Relaxed point defects in Ag3PS4 (Pmn21)

Each is one defect in a periodic cell, named by the atoms that it adds and removes. Nearby atoms may have rearranged, and its site needn't be the most stable one. Unless it was free, the lattice is the bulk crystal's, which may come from another functional.

Ta in place of one Ag atom (Ag17P6S24Ta, charge +4), loosely relaxed in r2SCAN:
48
Lattice="0 6.9021 -6.5184 7.6401 0 -6.5184 -7.6401 -6.9021 -6.5184" pbc="T T T"
P 0.069 -1.4 -16.582
Ta 1.767 2.211 -16.554
S -1.754 -2.079 -15.968
S 0.112 0.678 -15.742
Ag -1.94 -2.339 -13.529
Ag 1.897 -2.256 -13.308
Ag 5.679 4.857 -13.344
Ag -0.075 -6.016 -13.197
P -3.621 1.241 -13.213
Ag 0.067 1.033 -13.018
P 3.818 1.3 -12.643
S -2.081 2.403 -12.59
S -2.092 -4.616 -12.535
S -3.559 -0.628 -12.489
S 2.15 2.364 -12.361
S 3.75 -0.643 -12.257
S -0.054 -1.302 -12.003
Ag -1.594 2.037 -10.159
Ag -1.832 -4.824 -9.999
P -0.181 -1.322 -9.983
Ag -3.973 -0.951 -9.954
Ag 5.947 2.353 -9.953
Ag 3.615 6.246 -9.915
Ag 1.62 2.142 -9.819
Ag 3.911 -1.087 -9.601
S 1.726 4.603 -9.352
S -5.958 -2.386 -9.271
S -1.836 -2.322 -9.343
S -1.642 4.447 -9.265
S 1.612 -2.435 -9.226
S -3.989 1.494 -9.16
S -0.047 0.46 -9.016
S 3.877 1.305 -8.793
S -3.953 -5.378 -8.665
Ag -2.122 -2.012 -6.889
Ag 2.292 4.859 -6.944
Ag 2.108 -2.07 -6.744
P 3.866 1.32 -6.738
Ag 0.135 0.94 -6.356
S 2.202 2.393 -6.143
S -2.099 2.284 -6.007
S 3.879 -0.558 -5.907
S -5.565 -4.723 -5.832
S 0.187 5.506 -5.552
S -0.054 -1.431 -5.499
Ag 1.546 2.012 -3.797
P -0.016 -1.379 -3.452
S -0.081 0.532 -2.668

Ta in place of one Ag atom (Ag17P6S24Ta, charge +2), loosely relaxed in r2SCAN:
48
Lattice="0 6.9021 -6.5184 7.6401 0 -6.5184 -7.6401 -6.9021 -6.5184" pbc="T T T"
Ag 1.566 2.022 -16.733
P 0 -1.289 -16.355
S -0.022 0.537 -15.455
Ag -1.992 -2.08 -13.426
Ag 2.068 -2.017 -13.346
P -3.773 1.269 -13.282
Ag 5.63 4.781 -13.329
Ta 0.021 -5.945 -13.153
P 3.813 1.365 -13.23
S -1.85 -4.626 -12.67
Ag -0.009 1.176 -12.729
S -2.259 2.417 -12.532
S 2.185 2.42 -12.51
S -3.766 -0.571 -12.422
S 3.848 -0.516 -12.41
S -0.007 -1.266 -11.995
Ag -1.526 -4.826 -10.192
Ag 1.67 1.923 -10.118
Ag -1.697 1.974 -10.111
Ag 6.006 2.09 -10.119
P -0.022 -1.357 -9.945
Ag 3.736 -1.013 -9.819
Ag -3.803 -0.88 -9.764
Ag 3.708 5.919 -9.801
S -1.727 -2.372 -9.365
S 5.922 4.587 -9.395
S 1.651 -2.406 -9.326
S -5.939 -2.317 -9.328
S -1.733 4.523 -9.307
S 1.665 4.464 -9.277
S -0.031 0.48 -9.012
S -3.766 -5.541 -8.793
S 3.851 1.343 -8.761
S -3.878 1.455 -8.76
Ag 2.016 -2.064 -6.872
Ag -2.08 -2.035 -6.912
Ag 2.13 4.751 -6.819
P 3.839 1.254 -6.738
Ag 0.05 1.068 -6.387
S -5.741 -4.605 -6.162
S -2.113 2.357 -6.053
S 2.277 2.352 -5.959
S 3.833 -0.592 -5.895
S 0.04 5.777 -5.571
S -0.011 -1.299 -5.423
Ag 1.676 2.081 -3.516
P -0.018 -1.481 -3.406
S -0.014 0.554 -2.422

Ta in place of one Ag atom (Ag17P6S24Ta), loosely relaxed in r2SCAN:
48
Lattice="0 6.9021 -6.5184 7.6401 0 -6.5184 -7.6401 -6.9021 -6.5184" pbc="T T T"
P 0.092 -1.463 -16.552
S -1.615 -2.346 -15.903
S -0.002 0.605 -15.82
Ag -2.147 -2.242 -13.471
Ag 0.311 1.053 -13.33
P -3.735 1.483 -13.277
Ag 1.921 -1.87 -13.239
P 4.04 1.087 -13.221
Ag 5.588 4.584 -13.24
Ag -0.204 -6.163 -13.116
S -1.817 2.317 -12.876
S 2.339 2.232 -12.583
S -2.159 -4.578 -12.496
S -3.63 -0.506 -12.543
S 1.156 -4.17 -12.121
S 3.819 -0.686 -12.111
S -0.209 -1.075 -11.959
Ag -1.666 2.317 -10.387
Ag 1.816 1.979 -10.168
Ag -5.693 -4.827 -10.072
Ag -4.002 -0.827 -10.061
Ta 1.464 -4.483 -9.958
P -0.228 -1.091 -9.961
Ag -1.721 -4.485 -9.904
Ag 5.959 1.991 -9.905
S -4.11 1.723 -9.683
Ag 3.711 5.799 -9.701
Ag 3.717 -1.076 -9.588
S 1.658 4.417 -9.252
S -5.876 -2.304 -9.198
S -1.876 -2.072 -9.241
S -1.673 4.581 -9.225
S 1.453 -2.261 -9.079
S -0.118 0.741 -9.096
S -3.676 -5.649 -8.86
S 3.829 1.298 -8.676
Ag 2.369 4.769 -6.862
Ag -2.12 -2.113 -6.65
Ag 2.37 -2.224 -6.595
P 3.817 1.322 -6.623
Ag 0.013 0.873 -6.489
S 2.106 2.304 -6.03
S 3.976 -0.548 -5.786
S -2.029 2.2 -5.836
S 0.174 5.392 -5.528
S 0.1 -1.42 -5.42
P 0.041 -1.376 -3.38
S 0.148 0.512 -2.566

Ta in place of one Ag atom (Ag17P6S24Ta, charge +1, atomic moments summing to 0.6 μB), loosely relaxed in r2SCAN:
48
Lattice="0 6.9021 -6.5184 7.6401 0 -6.5184 -7.6401 -6.9021 -6.5184" pbc="T T T"
Ag 1.6 1.995 -16.599
P -0.005 -1.277 -16.376
S -0.019 0.529 -15.413
Ag -1.996 -2.041 -13.463
Ag 5.609 4.699 -13.523
Ag 2.022 -2.036 -13.394
P -3.825 1.253 -13.282
P 3.883 1.325 -13.24
Ta -0.057 -5.725 -12.822
Ag 0.017 1.354 -12.631
S -2.327 2.425 -12.564
S 2.311 2.464 -12.56
S -2.073 -4.475 -12.508
S -3.848 -0.608 -12.458
S 3.821 -0.55 -12.426
S -0.018 -1.174 -12.064
S -7.624 -1.087 -12.018
Ag 1.647 1.992 -10.167
Ag -1.546 -4.874 -10.098
Ag -1.608 2.047 -10.133
Ag 5.908 2.065 -10.126
P -0.004 -1.35 -10.019
Ag 3.864 -1.062 -9.793
Ag -3.77 -0.873 -9.822
Ag 3.598 5.887 -9.796
S -1.665 4.503 -9.457
S -1.709 -2.361 -9.428
S 1.685 -2.383 -9.432
S -5.939 -2.293 -9.367
S 1.643 4.417 -9.354
S 5.918 4.623 -9.415
S 0.008 0.48 -9.094
S -3.82 -5.561 -8.798
S -3.793 1.426 -8.773
S 3.823 1.323 -8.742
Ag 2.292 -1.996 -7.029
Ag -2.074 -1.947 -6.989
Ag 2.021 4.738 -6.925
P 3.774 1.265 -6.722
Ag -0.088 0.509 -6.467
S -1.98 2.233 -6.086
S -5.685 -4.526 -6.006
S 2.092 2.217 -6.031
S 3.976 -0.569 -5.866
S 0.092 -1.89 -5.681
P 0.038 -1.351 -3.634
Ag 1.68 2.039 -3.552
S -0.071 1.049 -1.979

Ta in place of one Ag atom (Ag17P6S24Ta, charge +3, atomic moments summing to 0.7 μB), loosely relaxed in r2SCAN:
48
Lattice="0 6.9021 -6.5184 7.6401 0 -6.5184 -7.6401 -6.9021 -6.5184" pbc="T T T"
P 0.056 -1.402 -16.569
Ta 1.834 2.2 -16.404
S -1.726 -2.153 -15.931
S 0.098 0.716 -15.756
Ag -2.041 -2.218 -13.47
Ag 1.989 -2.093 -13.359
Ag 5.585 4.832 -13.374
Ag -0.089 -5.981 -13.144
Ag -0.007 0.979 -13.074
P -3.686 1.29 -13.126
P 3.755 1.331 -13.02
S -2.107 -4.559 -12.524
S -2.096 2.393 -12.508
S 2.082 2.354 -12.484
S -3.652 -0.586 -12.376
S 3.768 -0.573 -12.342
S -0.034 -1.348 -11.98
Ag -1.568 2.032 -10.072
Ag 5.918 2.246 -10.073
Ag -1.886 -4.812 -9.983
P -0.143 -1.316 -9.96
Ag 1.717 2.107 -9.951
Ag -3.924 -1.039 -9.828
Ag 3.642 6.181 -9.823
Ag 3.84 -1.075 -9.639
S -5.983 -2.424 -9.274
S -1.769 -2.336 -9.268
S -1.666 4.486 -9.302
S 1.711 4.578 -9.306
S 1.648 -2.419 -9.219
S 0.042 0.473 -9.018
S -3.916 1.348 -8.835
S 3.886 1.306 -8.76
S -3.971 -5.387 -8.604
Ag 2.24 4.852 -6.881
Ag -2.076 -1.996 -6.813
Ag 2.2 -2.086 -6.69
P 3.861 1.342 -6.707
Ag 0.047 0.986 -6.348
S -2.161 2.324 -6.095
S 2.179 2.389 -6.113
S 3.908 -0.519 -5.842
S -5.553 -4.702 -5.717
S 0.01 -1.397 -5.479
S 0.119 5.51 -5.542
Ag 1.561 1.953 -3.77
P -0.002 -1.369 -3.431
S -0.084 0.529 -2.619

Ta in place of one Ag atom (Ag17P6S24Ta, charge -2), loosely relaxed in r2SCAN:
48
Lattice="0 6.9021 -6.5184 7.6401 0 -6.5184 -7.6401 -6.9021 -6.5184" pbc="T T T"
P -0.16 -1.489 -16.523
S 0.186 1.388 -15.611
Ag -2.274 -2.35 -13.529
Ag 1.845 -1.861 -13.368
P -3.758 1.381 -13.404
P 3.924 0.925 -13.272
Ag 5.449 4.452 -13.243
Ag 0.306 1.057 -13.08
S -1.887 2.317 -12.985
Ag 0.129 -6.41 -12.809
S -2.088 -4.732 -12.479
S -3.626 -0.54 -12.493
S 2.406 2.222 -12.485
S 1.115 -4.15 -12.371
S 3.739 -0.816 -12.114
S -0.307 -1.082 -11.944
Ag -1.512 2.314 -10.568
Ta 1.61 -4.2 -10.168
Ag -4.461 -0.418 -10.051
Ag 6.026 1.625 -10.111
Ag 1.845 1.904 -10.116
Ag -5.62 -4.756 -9.942
Ag -1.892 -4.336 -9.947
P -0.343 -1.01 -9.948
S -3.949 2.052 -9.722
Ag 3.984 -0.985 -9.622
Ag 3.958 5.448 -9.611
S 6.023 4.042 -9.366
S -5.944 -2.287 -9.278
S -2.032 -1.881 -9.251
S 1.471 -2.032 -9.203
S 1.728 4.342 -9.207
S -1.584 4.497 -9.219
S -0.151 0.815 -9.075
S -3.603 -5.918 -8.949
S 3.849 1.285 -8.618
Ag 2.339 -2.305 -6.788
Ag 2.283 4.781 -6.759
Ag -2.086 -2.086 -6.691
P 3.852 1.231 -6.563
Ag 0.127 0.786 -6.431
S -2.051 1.985 -6.008
S 2.155 2.244 -5.962
S 3.902 -0.659 -5.761
S 0.017 5.036 -5.569
S 0.138 -1.528 -5.399
P 0.128 -1.449 -3.342
S 0.225 0.408 -2.508

Ta in place of one Ag atom (Ag17P6S24Ta, charge -1, atomic moments summing to 0.7 μB), loosely relaxed in r2SCAN:
48
Lattice="0 6.9021 -6.5184 7.6401 0 -6.5184 -7.6401 -6.9021 -6.5184" pbc="T T T"
P 0.023 -1.548 -16.563
S 0.024 0.977 -15.785
Ag -2.083 -2.323 -13.429
Ag 1.924 -1.815 -13.332
Ag 0.329 1.131 -13.305
P -3.74 1.44 -13.327
Ag 5.517 4.536 -13.25
P 3.989 1.06 -13.203
Ag -0.082 -6.249 -12.956
S -1.855 2.338 -12.894
S -3.594 -0.539 -12.569
S -2.129 -4.657 -12.45
S 2.367 2.261 -12.489
S 1.142 -4.087 -12.272
S 3.776 -0.705 -12.081
S -0.223 -0.992 -11.946
Ag -1.65 2.337 -10.421
Ta 1.509 -4.366 -10.087
Ag -4.234 -0.693 -10.13
Ag 1.867 2.001 -10.092
Ag -5.69 -4.891 -10.039
P -0.297 -0.995 -9.954
Ag 5.978 1.867 -9.953
Ag -1.782 -4.279 -9.844
S -4.068 1.834 -9.694
Ag 3.829 5.71 -9.706
Ag 3.704 -1.093 -9.562
S 6 4.365 -9.366
S -5.893 -2.375 -9.241
S -1.991 -1.874 -9.241
S 1.69 4.437 -9.229
S -1.66 4.576 -9.221
S 1.39 -2.186 -9.102
S -0.112 0.825 -9.079
S -3.621 -5.715 -8.901
S 3.852 1.266 -8.641
Ag 2.348 4.761 -6.808
Ag 2.317 -2.235 -6.683
Ag -2.137 -2.089 -6.654
P 3.838 1.285 -6.589
Ag 0.05 0.853 -6.475
S 2.131 2.282 -6.003
S -2.028 2.138 -5.869
S 3.931 -0.6 -5.779
S 0.102 5.21 -5.569
S 0.091 -1.431 -5.394
P 0.059 -1.38 -3.349
S 0.157 0.486 -2.497

Ta in place of one Ag atom (Ag17P6S24Ta, charge -3, atomic moments summing to 0.7 μB), loosely relaxed in r2SCAN:
48
Lattice="0 6.9021 -6.5184 7.6401 0 -6.5184 -7.6401 -6.9021 -6.5184" pbc="T T T"
P -0.212 -1.47 -16.515
S 0.267 1.425 -15.558
Ag -2.243 -2.343 -13.536
P -3.775 1.409 -13.473
Ag 1.733 -1.771 -13.305
P 3.923 1.027 -13.228
Ag 5.472 4.419 -13.197
Ag 0.358 1.101 -13.057
S -1.894 2.328 -13.053
Ag 0.333 -6.363 -12.701
S -3.715 -0.542 -12.623
S -2.067 -4.712 -12.497
S 1.117 -4.064 -12.306
S 2.428 2.213 -12.271
S 3.769 -0.796 -12.208
S -0.454 -1.003 -12.02
Ag -1.645 2.523 -10.648
Ag -4.443 -0.698 -10.165
Ta 1.75 -4.193 -10.106
Ag -1.789 -4.348 -9.958
P -0.513 -1.021 -9.977
Ag 5.996 1.576 -10.005
Ag -5.624 -4.717 -9.938
Ag 1.712 1.73 -9.948
S -3.912 1.729 -9.846
Ag 4.066 -0.89 -9.743
Ag 3.918 5.455 -9.571
S 5.975 4.046 -9.405
S -2.251 -1.921 -9.334
S 1.719 4.304 -9.267
S -6.049 -2.314 -9.22
S -1.569 4.562 -9.192
S 1.923 -2.133 -9.083
S -0.421 0.859 -9.117
S -3.587 -5.89 -9.014
S 3.826 1.323 -8.598
Ag -2.042 -2.067 -6.785
Ag 2.27 4.67 -6.819
Ag 2.38 -2.359 -6.645
Ag 0.123 0.78 -6.589
P 3.879 1.231 -6.544
S 2.154 2.216 -5.95
S -2.021 1.99 -5.914
S 3.96 -0.639 -5.725
S 0.036 5.083 -5.566
S 0.14 -1.477 -5.411
P 0.145 -1.426 -3.349
S 0.282 0.413 -2.481

Ti in place of one Ag atom (Ag17P6S24Ti, charge +3), loosely relaxed in r2SCAN:
48
Lattice="0 6.9021 -6.5184 7.6401 0 -6.5184 -7.6401 -6.9021 -6.5184" pbc="T T T"
P 0.056 -1.432 -16.559
S -1.742 -2.184 -15.956
S 0.05 0.631 -15.795
Ti 1.858 2.132 -15.841
Ag -1.952 -2.245 -13.47
P 3.869 1.209 -13.349
S 2.151 2.437 -13.344
Ag 5.667 4.9 -13.347
Ag 1.62 -2.691 -13.206
Ag -0.01 1.059 -13.207
Ag 0.148 -5.873 -13.009
P -3.736 1.276 -12.927
S -2.027 -4.598 -12.518
S 3.579 -0.6 -12.52
S -2.063 2.357 -12.432
S -3.641 -0.666 -12.349
S -0.017 -1.205 -11.993
Ag 5.936 2.158 -10.16
Ag -2.058 -4.99 -9.978
P -0.105 -1.373 -9.967
Ag -1.467 2.144 -10.015
Ag -3.869 -1.374 -9.887
Ag 3.953 -0.845 -9.931
Ag 3.796 6.352 -9.806
S 1.742 4.642 -9.47
Ag 1.487 2.184 -9.446
S -1.669 -2.493 -9.266
S 1.695 -2.333 -9.291
S -1.683 4.583 -9.286
S -6.024 -2.452 -9.184
S -3.726 1.06 -8.957
S -0.11 0.387 -8.928
S 3.856 1.403 -8.766
S -4.091 -5.322 -8.406
Ag 2.251 4.927 -7.062
Ag -2.224 -2.12 -6.789
Ag 1.944 -1.75 -6.779
P 3.916 1.362 -6.706
Ag 0.116 1.207 -6.256
S -2.215 2.33 -6.143
S 2.288 2.484 -6.066
S 3.891 -0.516 -5.875
S -0.155 -1.229 -5.5
S 0.171 5.506 -5.538
S -5.408 -4.756 -5.356
Ag 1.583 1.989 -3.751
P -0.029 -1.293 -3.452
S -0.049 0.57 -2.559

Ti in place of one Ag atom (Ag17P6S24Ti, charge +1, atomic moments summing to 1.5 μB), loosely relaxed in r2SCAN:
48
Lattice="0 6.9021 -6.5184 7.6401 0 -6.5184 -7.6401 -6.9021 -6.5184" pbc="T T T"
Ag 1.537 2.009 -16.762
P 0.007 -1.308 -16.427
S -0.016 0.51 -15.491
Ag -2.07 -2.074 -13.429
Ag 5.616 4.825 -13.365
Ag 2.072 -2.046 -13.344
P -3.835 1.339 -13.261
P 3.81 1.368 -13.223
Ti 0.001 -6.015 -13.049
S -1.977 -4.567 -12.653
Ag -0.065 1.206 -12.727
S 2.162 2.417 -12.532
S -2.289 2.463 -12.514
S -3.779 -0.512 -12.401
S 3.831 -0.508 -12.399
S -0.019 -1.255 -12.003
Ag -1.531 -4.871 -10.221
Ag 1.676 1.948 -10.122
Ag -1.698 1.977 -10.101
Ag 6.079 2.022 -10.13
P -0.017 -1.355 -9.953
Ag 3.77 -1.004 -9.793
Ag -3.815 -0.913 -9.752
Ag 3.75 5.921 -9.764
S -1.711 -2.378 -9.36
S 5.959 4.543 -9.392
S -5.959 -2.351 -9.327
S 1.659 -2.4 -9.333
S -1.704 4.509 -9.318
S 1.672 4.472 -9.294
S -0.023 0.484 -9.022
S -3.771 -5.52 -8.779
S -3.88 1.432 -8.752
S 3.862 1.361 -8.765
Ag -2.079 -2.007 -6.911
Ag 2.074 -2.034 -6.876
Ag 2.188 4.806 -6.868
P 3.873 1.309 -6.731
Ag 0.042 1.081 -6.379
S -5.675 -4.579 -6.158
S -2.135 2.371 -6.047
S 2.263 2.364 -5.993
S 3.869 -0.543 -5.876
S 0.065 5.581 -5.508
S 0.004 -1.305 -5.444
Ag 1.64 2.023 -3.539
P -0.007 -1.429 -3.411
S -0.003 0.47 -2.405

Ti in place of one Ag atom (Ag17P6S24Ti, charge -1), loosely relaxed in r2SCAN:
48
Lattice="0 6.9021 -6.5184 7.6401 0 -6.5184 -7.6401 -6.9021 -6.5184" pbc="T T T"
P 0.081 -1.442 -16.527
S -1.594 -2.388 -15.842
S -0.036 0.559 -15.824
Ag -2.113 -2.278 -13.376
Ag 0.323 1.044 -13.346
P -3.731 1.466 -13.288
Ag 5.534 4.56 -13.286
Ag 1.965 -1.947 -13.227
P 4.021 1.057 -13.23
Ag 0.034 -6.204 -13.088
S -1.809 2.293 -12.886
S -2.115 -4.66 -12.557
S -3.641 -0.522 -12.54
S 2.345 2.211 -12.549
S 1.145 -4.165 -12.167
S 3.837 -0.714 -12.1
S -0.186 -1.068 -11.953
Ag -1.736 2.197 -10.394
Ag -5.704 -4.797 -10.068
Ag 1.794 1.948 -10.14
Ag -1.745 -4.534 -9.994
Ti 1.443 -4.532 -10.044
P -0.208 -1.144 -9.952
Ag -4.001 -0.742 -10.008
Ag 5.978 1.977 -9.916
S -4.142 1.767 -9.686
Ag 3.773 5.761 -9.685
Ag 3.699 -1.153 -9.572
S -1.888 -2.111 -9.276
S 1.684 4.406 -9.257
S -1.647 4.523 -9.253
S -5.871 -2.307 -9.217
S 1.422 -2.307 -9.121
S -0.122 0.696 -9.081
S -3.69 -5.675 -8.875
S 3.831 1.242 -8.694
Ag 2.335 4.772 -6.846
Ag 2.37 -2.261 -6.681
Ag -2.115 -2.123 -6.706
P 3.825 1.285 -6.642
Ag 0.003 0.846 -6.481
S 2.118 2.279 -6.044
S 3.939 -0.584 -5.791
S -2.039 2.178 -5.85
S 0.109 5.328 -5.516
S 0.112 -1.454 -5.433
P 0.053 -1.409 -3.392
S 0.151 0.479 -2.58

Ti in place of one Ag atom (Ag17P6S24Ti, atomic moments summing to 0.7 μB), loosely relaxed in r2SCAN:
48
Lattice="0 6.9021 -6.5184 7.6401 0 -6.5184 -7.6401 -6.9021 -6.5184" pbc="T T T"
Ag 1.607 2.008 -16.593
P -0.01 -1.25 -16.413
S -1.713 -2.27 -15.937
S -0.025 0.553 -15.432
Ag -2.019 -2.054 -13.463
Ag 5.71 4.695 -13.46
Ag 2.016 -2.083 -13.394
P -3.87 1.297 -13.248
P 3.897 1.334 -13.222
Ti -0.069 -5.708 -12.807
Ag 0.023 1.37 -12.602
S -2.313 2.439 -12.579
S 2.327 2.487 -12.555
S -2.15 -4.454 -12.476
S -3.859 -0.587 -12.463
S 3.798 -0.541 -12.408
S -0.019 -1.169 -12.065
S -7.626 -1.091 -11.992
Ag -1.605 2.098 -10.155
Ag 1.635 2.055 -10.16
Ag -1.573 -4.87 -10.095
Ag 5.96 2.022 -10.111
P -0.007 -1.337 -10.018
Ag 3.903 -0.992 -9.752
Ag -3.81 -0.852 -9.848
Ag 3.622 5.928 -9.786
S 1.687 -2.352 -9.421
S -5.953 -2.282 -9.372
S -1.713 -2.335 -9.423
S -1.654 4.54 -9.417
S 1.647 4.476 -9.335
S -0.002 0.511 -9.115
S -3.854 -5.523 -8.767
S -3.768 1.431 -8.754
S 3.814 1.373 -8.705
Ag -2.092 -1.915 -6.987
Ag 2.274 -1.918 -7.015
Ag 1.971 4.727 -6.874
P 3.8 1.306 -6.678
Ag -0.017 0.452 -6.499
S -1.956 2.202 -6.064
S -5.624 -4.533 -5.988
S 2.066 2.204 -6.011
S 3.994 -0.55 -5.858
S 0.072 -1.958 -5.683
P 0.036 -1.305 -3.656
Ag 1.607 2.016 -3.54
S -0.081 1.096 -1.946

Ti in place of one Ag atom (Ag17P6S24Ti, charge +2, atomic moments summing to 0.8 μB), loosely relaxed in r2SCAN:
48
Lattice="0 6.9021 -6.5184 7.6401 0 -6.5184 -7.6401 -6.9021 -6.5184" pbc="T T T"
Ag 1.583 2.026 -16.69
P 0.004 -1.275 -16.363
S -1.686 -2.341 -15.904
S -0.019 0.541 -15.448
Ag -1.994 -2.112 -13.41
Ag 2.031 -2.088 -13.327
Ag 5.643 4.774 -13.292
P -3.804 1.278 -13.249
P 3.796 1.365 -13.212
Ti 0.008 -6.003 -13.105
S -1.946 -4.662 -12.64
Ag -0.06 1.225 -12.647
S 2.168 2.435 -12.514
S -2.312 2.452 -12.487
S -3.756 -0.566 -12.391
S 3.8 -0.52 -12.404
S -0.015 -1.246 -11.988
Ag -1.52 -4.829 -10.178
Ag -1.679 2.022 -10.07
Ag 1.645 1.99 -10.112
Ag 5.983 2.044 -10.108
P -0.013 -1.355 -9.937
Ag 3.753 -0.982 -9.82
Ag 3.754 5.922 -9.764
Ag -3.784 -0.887 -9.738
S -1.71 -2.372 -9.335
S 1.665 -2.391 -9.32
S -5.951 -2.323 -9.33
S -1.725 4.557 -9.257
S 1.675 4.509 -9.23
S -0.02 0.491 -9.016
S -3.759 -5.534 -8.76
S 3.833 1.361 -8.742
S -3.862 1.45 -8.742
Ag -2.086 -1.998 -6.888
Ag 2.038 -2.029 -6.867
Ag 2.121 4.775 -6.778
P 3.847 1.262 -6.719
Ag 0.042 1.04 -6.421
S -5.677 -4.67 -6.129
S -2.123 2.336 -6.032
S 2.266 2.342 -5.965
S 3.85 -0.582 -5.868
S 0.041 5.716 -5.483
S -0.007 -1.295 -5.386
Ag 1.703 2.06 -3.517
P -0.012 -1.431 -3.361
S -0.005 0.537 -2.45

Ti in place of one Ag atom (Ag17P6S24Ti, charge -3), loosely relaxed in r2SCAN:
48
Lattice="0 6.9021 -6.5184 7.6401 0 -6.5184 -7.6401 -6.9021 -6.5184" pbc="T T T"
P -0.22 -1.488 -16.447
S 0.268 1.406 -15.729
Ag -2.279 -2.327 -13.377
P -3.686 1.447 -13.354
Ag 1.91 -1.912 -13.329
Ag 0.387 0.984 -13.262
P 3.947 0.987 -13.308
Ag 5.435 4.525 -13.251
S -1.777 2.311 -12.987
S 1.013 -4.14 -12.559
S -2.107 -4.75 -12.493
Ag -7.028 0.379 -12.536
S 2.405 2.234 -12.494
S -3.65 -0.466 -12.399
S 3.789 -0.778 -12.167
S -0.269 -1.053 -11.945
Ag -1.598 2.29 -10.548
Ti 1.543 -4.152 -10.385
Ag 1.719 1.956 -10.158
Ag -4.784 -0.05 -10.059
Ag -1.847 -4.366 -9.957
Ag 5.886 1.577 -10.035
Ag -5.541 -4.625 -9.853
P -0.313 -1.024 -9.936
Ag 4.006 -0.968 -9.661
S -4.033 2.348 -9.728
Ag 3.997 5.462 -9.503
S -5.933 -2.165 -9.274
S -2.031 -1.888 -9.317
S 6.023 4.006 -9.257
S 1.44 -2.021 -9.229
S 1.732 4.385 -9.193
S -1.565 4.532 -9.214
S -0.217 0.823 -9.065
S -3.577 -5.886 -8.901
S 3.715 1.265 -8.587
Ag 2.309 -2.287 -6.834
Ag -2.069 -2.104 -6.776
Ag 2.297 4.832 -6.733
P 3.82 1.243 -6.526
Ag 0.133 0.81 -6.419
S -2.044 2.016 -5.969
S 2.141 2.279 -5.903
S 3.854 -0.653 -5.715
S -0.012 4.98 -5.499
S 0.129 -1.514 -5.394
P 0.134 -1.39 -3.336
S 0.235 0.455 -2.515

Ti in place of one Ag atom (Ag17P6S24Ti, charge -2, atomic moments summing to 0.7 μB), loosely relaxed in r2SCAN:
48
Lattice="0 6.9021 -6.5184 7.6401 0 -6.5184 -7.6401 -6.9021 -6.5184" pbc="T T T"
P -0.276 -1.457 -16.471
S 0.333 1.419 -15.695
Ag -2.323 -2.333 -13.44
Ag 1.877 -1.9 -13.358
P 3.864 0.947 -13.299
P -3.629 1.329 -13.324
Ag 5.385 4.517 -13.326
Ag 0.289 0.835 -13.221
S -1.842 2.294 -12.903
Ag 0.244 -6.414 -12.625
S 1.611 -4.407 -12.64
S -2.072 -4.728 -12.48
S 2.3 2.168 -12.48
S -3.661 -0.5 -12.341
S 3.785 -0.81 -12.143
S -0.252 -1.259 -11.952
Ag -1.576 2.167 -10.458
Ti 1.656 -4.173 -10.347
Ag 5.992 1.66 -10.125
Ag 1.776 1.938 -10.09
Ag -1.781 -4.483 -9.971
Ag -4.884 -0.123 -9.966
Ag -5.813 -4.766 -9.915
P -0.269 -1.131 -9.913
Ag 4.014 -0.9 -9.653
S -3.974 2.242 -9.653
Ag 3.907 5.564 -9.627
S -6.045 -2.259 -9.282
S -1.977 -1.993 -9.267
S 5.907 4.074 -9.317
S -1.596 4.491 -9.275
S 1.526 -2.044 -9.237
S 1.711 4.39 -9.18
S -0.157 0.722 -9.058
S -3.682 -5.809 -8.854
S 3.8 1.324 -8.592
Ag 2.304 -2.341 -6.798
Ag -2.002 -2.035 -6.751
Ag 2.236 4.865 -6.722
P 3.845 1.25 -6.543
Ag 0.08 0.927 -6.361
S -2.137 2.053 -6.019
S 2.177 2.303 -5.907
S 3.855 -0.644 -5.75
S -0.079 5.035 -5.527
S 0.162 -1.452 -5.405
P 0.104 -1.42 -3.349
S 0.14 0.413 -2.462

Mo in place of one Ag atom (Ag17MoP6S24, charge +3), loosely relaxed in r2SCAN:
48
Lattice="0 6.9021 -6.5184 7.6401 0 -6.5184 -7.6401 -6.9021 -6.5184" pbc="T T T"
Ag 1.58 2.09 -16.687
P -0.012 -1.264 -16.367
S -0.049 0.557 -15.482
Ag -1.986 -2.078 -13.476
Ag 2.029 -2.055 -13.371
P -3.8 1.253 -13.29
Ag 5.664 4.746 -13.303
P 3.792 1.355 -13.235
Mo 0.026 -5.949 -13.143
S -1.818 -4.688 -12.675
Ag -0.066 1.158 -12.746
S -2.327 2.432 -12.518
S 2.152 2.397 -12.521
S -3.765 -0.576 -12.415
S 3.82 -0.541 -12.443
S -0.024 -1.284 -12.003
Ag -1.544 -4.742 -10.176
Ag 1.73 1.919 -10.117
Ag -1.701 1.983 -10.114
Ag 6.067 2.058 -10.115
P -0.016 -1.343 -9.948
Ag 3.733 -0.988 -9.884
Ag 3.695 5.918 -9.809
Ag -3.797 -0.885 -9.741
S -5.951 -2.302 -9.374
S 5.92 4.584 -9.445
S 1.661 -2.374 -9.315
S -1.722 -2.345 -9.335
S -1.744 4.541 -9.292
S 1.67 4.458 -9.247
S -0.012 0.506 -9.037
S -3.802 -5.54 -8.796
S 3.902 1.342 -8.765
S -3.872 1.458 -8.764
Ag -2.03 -2.021 -6.873
Ag 1.988 -2.083 -6.842
Ag 2.146 4.743 -6.792
P 3.86 1.216 -6.748
Ag 0.059 1.087 -6.446
S -5.771 -4.661 -6.152
S -2.123 2.33 -6.035
S 2.326 2.337 -5.958
S 3.851 -0.624 -5.908
S 0.039 5.825 -5.579
S 0.004 -1.243 -5.379
Ag 1.647 2.076 -3.523
P -0.012 -1.498 -3.375
S 0.006 0.551 -2.35
